Relaxed crystal structures

MgFe3O4 (P2/m), relaxed in r2SCAN+U:
{"group": "P2/m", "cell": {"a": 4.204, "b": 4.407, "c": 4.331, "beta": 91.47}, "sites": [["Mg", "1a", 0, 0, 0], ["Fe", "1e", 0.5, 0.5, 0], ["Fe", "1f", 0, 0.5, 0.5], ["Fe", "1g", 0.5, 0, 0.5], ["O", "1b", 0, 0.5, 0], ["O", "1c", 0, 0, 0.5], ["O", "1d", 0.5, 0, 0], ["O", "1h", 0.5, 0.5, 0.5]]}

Mg3Fe9O16 (P2), relaxed in r2SCAN+U:
{"group": "P2", "cell": {"a": 5.931, "b": 5.957, "c": 8.373, "beta": 89.79}, "sites": [["Fe", "1a", 0, 0.25, 0], ["Mg", "1b", 0, 0.755, 0.5], ["Mg", "2e", 0.7531, 0.0027, 0.2495], ["Fe", "1c", 0.5, 0.248, 0], ["Fe", "1d", 0.5, 0.759, 0.5], ["Fe", "2e", 0.7549, 0.5047, 0.2496], ["Fe", "2e", 0.2521, 0.253, 0.3763], ["Fe", "2e", 0.2519, 0.7526, 0.1264], ["O", "2e", 0.2602, 0.497, 0.9916], ["O", "2e", 0.7444, 0.5135, 0.4911], ["O", "2e", 0.5131, 0.2587, 0.2414], ["O", "2e", 0.4879, 0.7474, 0.74], ["O", "2e", 0.2605, 0.0123, 0.9987], ["O", "2e", 0.7438, 0.9891, 0.4975], ["O", "2e", 0.9897, 0.259, 0.2476], ["O", "2e", 0.0146, 0.7462, 0.7473]]}

FeO (P21/c), relaxed in r2SCAN+U:
{"group": "P2_1/c", "cell": {"a": 3.38, "b": 6.167, "c": 5.586, "beta": 126.3}, "sites": [["Fe", "4e", 0.1755, 0.1596, 0.2503], ["O", "4e", 0.3002, 0.6569, 0.7505]]}

MgFe4O5 (P-1), relaxed in r2SCAN+U:
{"group": "P-1", "cell": {"a": 3.037, "b": 3.059, "c": 12.623, "alpha": 87.9, "beta": 83.12, "gamma": 60.54}, "sites": [["Mg", "1a", 0, 0, 0], ["Fe", "2i", 0.2469, 0.3907, 0.1974], ["Fe", "2i", 0.4487, 0.7851, 0.3983], ["O", "1g", 0, 0.5, 0.5], ["O", "2i", 0.1023, 0.9111, 0.702], ["O", "2i", 0.388, 0.3246, 0.9063]]}

MgFe4O5 (P-1), relaxed in r2SCAN+U:
{"group": "P-1", "cell": {"a": 3.011, "b": 3.067, "c": 25.14, "alpha": 88.1, "beta": 90.01, "gamma": 60.75}, "sites": [["Mg", "2i", 0.3436, 0.3098, 0.048], ["Fe", "2i", 1.0067, 0.9101, 0.1464], ["Fe", "2i", 0.7017, 0.5102, 0.2475], ["Fe", "2i", 0.4019, 0.1079, 0.3484], ["Fe", "2i", 0.1017, 0.7074, 0.4493], ["O", "1a", 0, 0, 0], ["O", "2i", 0.6889, 0.6296, 0.0946], ["O", "2i", 0.3073, 0.2137, 0.197], ["O", "2i", 0.0963, 0.807, 0.2979], ["O", "2i", 0.7076, 0.4085, 0.3989], ["O", "1f", 0.5, 0, 0.5]]}

MgFe4O5 (P-1), relaxed in r2SCAN+U:
{"group": "P-1", "cell": {"a": 3.006, "b": 5.262, "c": 6.924, "alpha": 74.35, "beta": 78.76, "gamma": 74.09}, "sites": [["Mg", "1a", 0, 0, 0], ["Fe", "2i", 0.2208, 0.4056, 0.1981], ["Fe", "2i", 0.4205, 0.8, 0.4019], ["O", "1g", 0, 0.5, 0.5], ["O", "2i", 0.1416, 0.9018, 0.7092], ["O", "2i", 0.4133, 0.2911, 0.9019]]}

MgFe4O5 (C2221), relaxed in r2SCAN+U:
{"group": "C222_1", "cell": {"a": 3.429, "b": 6.19, "c": 22.132}, "sites": [["Mg", "4b", 0, 0.1633, 0.25], ["Fe", "8c", 0.0066, 0.1618, 0.8488], ["Fe", "8c", 0.0149, 0.1625, 0.0513], ["O", "4b", 0, 0.8342, 0.25], ["O", "8c", 0.0094, 0.1569, 0.5502], ["O", "8c", 0.0134, 0.1558, 0.3466]]}
